Relaxed surfaces of YInNi2O7 (Imma)

Miller indices refer to the conventional cell with roughly a = 6.9 Å, b = 6.9 Å, c = 9.7 Å. A slab's termination, or an adsorbate's site, needn't be the most stable one. Unless it was free, the lattice is the bulk crystal's, which may come from another functional.

A (011) slab (8 In, 16 Ni, 56 O and 8 Y atoms), relaxed in r2SCAN+U with the first 38 atoms held:
88
Lattice="6.8624 0 0 0.0494 11.8573 0 0 0 26.5423" pbc="T T F"
Ni 0.042 0.024 11.421
Ni 3.473 0.024 11.421
Ni 1.77 2.988 11.421
Y 5.201 2.988 11.421
Ni 0.067 5.953 11.421
Ni 3.498 5.953 11.421
Y 1.795 8.917 11.421
Ni 5.226 8.917 11.421
O 5.194 0.637 11.885
O 0.362 4.151 11.877
O 3.166 4.167 11.885
O 1.788 6.565 11.885
O 3.818 10.08 11.877
O 6.622 10.096 11.885
O 0.377 0.216 13.263
O 3.179 0.232 13.271
O 1.801 2.63 13.271
O 3.833 6.145 13.263
O 6.635 6.16 13.271
O 5.257 8.559 13.271
O 5.147 2.957 13.582
O 1.74 8.886 13.582
Ni 1.776 1.02 14.231
In 5.207 1.02 14.231
Y 0.072 3.985 14.231
In 3.504 3.985 14.231
In 1.8 6.949 14.231
Ni 5.232 6.949 14.231
In 0.097 9.913 14.231
Y 3.528 9.913 14.231
O 1.86 5.012 14.881
O 5.316 10.941 14.881
O 0.372 1.809 15.191
O 3.175 1.824 15.2
O 5.206 5.339 15.191
O 3.828 7.737 15.191
O 6.63 7.753 15.2
O 1.799 11.268 15.191
O 5.131 6.863 7.716
O 6.714 10.11 7.721
O 5.261 0.72 7.768
O 1.664 0.98 7.772
O 1.822 6.689 7.85
Y 6.893 7.998 8.479
Y 3.485 1.731 8.656
In 0.035 1.835 8.722
In 3.52 7.721 8.744
Ni 5.316 10.916 8.66
In 1.582 10.986 8.712
Ni 1.753 5.162 8.832
In 5.236 5.164 8.861
O 5.247 3.144 9.02
O 1.971 9.028 9.166
O 1.714 3.402 9.441
O 0.214 5.759 9.545
O 5.108 9.238 9.473
O 3.748 11.551 9.496
O 3.345 5.646 9.579
O 6.626 11.713 9.667
O 3.19 1.822 10.916
O 6.634 7.767 10.909
O 0.36 1.827 10.955
O 3.824 7.723 10.978
O 1.793 11.276 10.983
O 5.215 5.319 11.091
O 1.814 7.291 16.476
O 5.24 1.379 16.551
O 3.823 3.839 16.555
O 6.658 3.837 16.634
O 0.434 9.755 16.619
O 3.271 9.785 16.574
Ni 0.143 1.989 16.956
Ni 3.517 2.017 17.029
Ni 5.224 5.075 16.956
Ni 0.121 7.93 17.029
Ni 3.507 7.95 17.014
Ni 1.86 10.984 16.957
Y 1.841 4.988 17.179
Y 5.296 10.898 17.183
O 0.429 0.245 17.447
O 1.773 2.647 17.444
O 6.627 6.138 17.447
O 3.195 0.204 17.451
O 3.839 6.168 17.497
O 5.243 8.601 17.528
O 2.271 8.578 18.614
O 4.054 2.304 18.662
O 1.116 8.011 18.724

A (010) slab (6 In, 12 Ni, 42 O and 6 Y atoms), relaxed in r2SCAN+U:
66
Lattice="6.8376 0 0 0 9.6968 0 0 0 25.6477" pbc="T T F"
Y 0 9.352 7.663
O 1.808 8.434 7.891
O 5.03 8.434 7.891
O 0.655 6.118 8.086
O 6.183 6.118 8.086
Ni 3.419 9.042 8.156
O 0 1.265 9.034
O 3.419 3.517 9.191
O 3.419 6.552 9.2
O 3.419 0.743 9.286
Ni 1.634 7.277 9.391
Ni 5.204 7.277 9.391
O 0 3.902 9.478
O 0 8.118 9.531
In 1.679 2.542 9.642
In 5.159 2.542 9.642
O 1.381 6.099 10.789
O 5.457 6.099 10.789
O 2.056 8.518 10.802
O 4.782 8.518 10.802
Y 3.419 5.01 10.879
Ni 3.419 0.038 11.089
Y 0 0.074 11.095
Ni 0 4.855 11.13
O 2.011 1.271 11.398
O 4.826 1.271 11.398
O 1.439 3.73 11.492
O 5.399 3.73 11.492
O 0 1.725 12.824
Ni 1.728 2.488 12.824
Ni 5.109 2.488 12.824
O 3.419 3.244 12.824
O 0 5.702 12.824
O 3.419 6.124 12.824
In 1.718 7.293 12.824
In 5.12 7.293 12.824
O 0 8.479 12.824
O 3.419 8.987 12.824
O 1.439 3.73 14.155
O 5.399 3.73 14.155
O 2.011 1.271 14.25
O 4.826 1.271 14.25
Ni 0 4.855 14.518
Ni 3.419 0.038 14.559
Y 0 0.074 14.552
Y 3.419 5.01 14.769
O 2.056 8.518 14.846
O 4.782 8.518 14.846
O 1.381 6.099 14.859
O 5.457 6.099 14.859
In 1.679 2.542 16.006
In 5.159 2.542 16.006
O 0 8.118 16.117
O 0 3.902 16.17
Ni 1.634 7.277 16.257
Ni 5.204 7.277 16.257
O 3.419 0.743 16.362
O 3.419 6.552 16.448
O 3.419 3.517 16.456
O 0 1.265 16.614
Ni 3.419 9.042 17.492
O 0.655 6.118 17.561
O 6.183 6.118 17.561
O 1.808 8.434 17.757
O 5.03 8.434 17.757
Y 0 9.352 17.985

A (011) slab (4 In, 8 Ni, 28 O and 4 Y atoms), relaxed in r2SCAN+U with the first 19 atoms held:
44
Lattice="6.8376 0 0 3.4188 5.9501 0 0 0 25.1644" pbc="T T F"
O 2.036 3.177 10.965
O 4.802 3.177 10.965
O 3.419 5.616 10.973
Ni 3.419 1.999 11.429
Y 6.838 1.999 11.429
Ni 5.128 4.975 11.429
Ni 8.547 4.975 11.429
O 2.036 0.822 11.893
O 4.802 0.822 11.893
O 6.838 4.333 11.886
O 3.419 2.386 13.271
O 4.802 4.823 13.28
O 8.874 4.823 13.28
O 6.838 1.937 13.59
In 1.709 1.024 14.24
In 5.128 1.024 14.24
Ni 3.419 3.999 14.24
Y 6.838 3.999 14.24
O 3.419 0.111 14.889
O 1.999 0.869 7.789
O 4.839 0.869 7.789
O 3.419 3.856 7.795
O 6.838 4.305 7.78
Y 3.419 5.892 8.514
In 1.744 2.974 8.579
In 5.094 2.974 8.579
Ni 3.419 0.018 8.706
O 6.838 2.047 9.257
O 3.419 1.632 9.642
O 5.435 5.13 9.623
O 8.241 5.13 9.623
O 2.023 3.15 15.147
O 4.815 3.15 15.147
O 3.419 5.64 15.158
O 1.411 1.214 16.688
O 5.427 1.214 16.688
O 6.838 3.695 16.676
Ni 1.767 3.06 16.949
Ni 5.071 3.06 16.949
Ni 3.419 5.933 16.951
Y 3.419 0.083 17.126
O 4.788 4.811 17.433
O 8.888 4.811 17.433
O 3.419 2.439 17.462

A (101) slab (4 In, 8 Ni, 28 O and 4 Y atoms), relaxed in r2SCAN+U with the first 18 atoms held:
44
Lattice="6.8624 0 0 -3.395 5.9638 0 0 0 25.0721" pbc="T T F"
O 1.74 3.33 10.978
O 0.365 5.772 10.966
O 3.168 5.786 10.978
In 1.728 0.99 11.4
Ni 5.159 0.99 11.4
Ni 0.03 3.972 11.4
Ni 3.462 3.972 11.4
O -0.304 2.172 11.834
O 3.755 2.159 11.822
O -1.679 4.614 11.822
O 5.185 0.623 13.238
O 0.362 4.131 13.238
O 3.166 4.144 13.251
O 1.668 1.025 13.443
In 0.025 1.981 14.194
Y 3.456 1.981 14.194
Y -1.673 4.962 14.194
Ni 1.758 4.962 14.194
O -0.248 2.139 7.769
O 3.751 2.121 7.764
O -1.648 4.636 7.764
O 1.658 5.021 7.764
Y 1.713 3.019 8.523
Y 3.425 5.963 8.523
In 0.064 5.948 8.613
Ni -1.688 2.976 8.679
O 1.784 0.958 9.358
O 5.143 1.346 9.609
O -0.287 3.81 9.609
O 3.744 3.808 9.586
O -1.609 2.93 15.005
O 1.707 3.304 15.135
O 0.334 5.791 15.115
O 3.174 5.828 15.135
O 3.184 1.811 16.708
O -1.66 5.283 16.708
O 0.33 1.803 16.772
Ni 1.759 3.033 16.942
Ni 0.113 5.919 16.935
Ni 3.436 5.916 16.942
In -1.631 2.943 17.085
O 5.171 0.579 17.436
O 0.394 4.165 17.436
O 3.152 4.152 17.396

A (112) slab (6 In, 12 Ni, 42 O and 6 Y atoms), relaxed in r2SCAN+U with the first 30 atoms held:
66
Lattice="6.8624 0 0 0.0609 9.7128 0 0 0 25.5723" pbc="T T F"
O 3.755 3.616 11.058
O 6.558 3.634 11.06
O 0.362 6.044 11.081
O 3.166 6.062 11.084
In 1.728 2.417 11.385
Ni 5.159 2.417 11.385
Ni 1.758 7.274 11.385
Y 5.19 7.274 11.385
O 3.76 1.201 11.71
O 6.563 1.219 11.712
O 0.35 8.486 11.685
O 3.155 8.504 11.689
O 1.668 3.621 13.035
O 1.716 0.747 13.077
O 5.185 3.175 13.1
Y 3.456 4.835 13.1
In 6.887 4.835 13.1
O 1.727 6.495 13.101
O 5.196 8.923 13.124
Ni 3.486 9.691 13.1
Ni 6.918 9.691 13.1
O 5.244 6.049 13.165
O 3.757 1.166 14.512
O 6.561 1.184 14.516
O 0.349 8.451 14.489
O 3.152 8.469 14.491
Y 1.722 2.396 14.816
Ni 5.153 2.396 14.816
Ni 1.753 7.252 14.816
In 5.184 7.252 14.816
O 6.671 1.179 7.726
O 3.705 1.129 7.762
Y 1.745 2.511 7.947
Ni 5.168 2.304 8.147
O 3.277 6.036 8.125
O 0.125 6.115 8.112
In 5.115 6.774 8.09
O 3.812 3.543 8.292
O 6.525 3.558 8.298
Ni 1.717 6.756 8.382
O 5.13 8.398 9.377
O 1.733 4.073 9.586
O 1.817 8.09 9.563
Y 6.85 0.041 9.658
In 3.468 0.051 9.703
O 1.776 1.261 9.702
Ni 3.483 4.768 9.658
Ni 6.848 4.781 9.656
O 5.154 1.564 9.763
O 5.167 5.486 9.824
O 3.748 3.591 15.036
O 6.577 3.585 15.073
O 0.336 6.108 15.075
O 3.177 6.085 15.11
Ni 0.059 4.861 16.32
In 3.331 9.515 16.35
Ni 3.532 4.769 16.375
O 5.216 5.517 16.449
Y 0.119 9.544 16.416
O 1.728 4.222 16.54
O 1.728 7.983 16.54
O 1.774 1.132 16.648
O 5.146 1.792 16.621
O 5.076 8.526 16.55
O 5.169 2.936 17.502
O 3.942 3.452 17.635
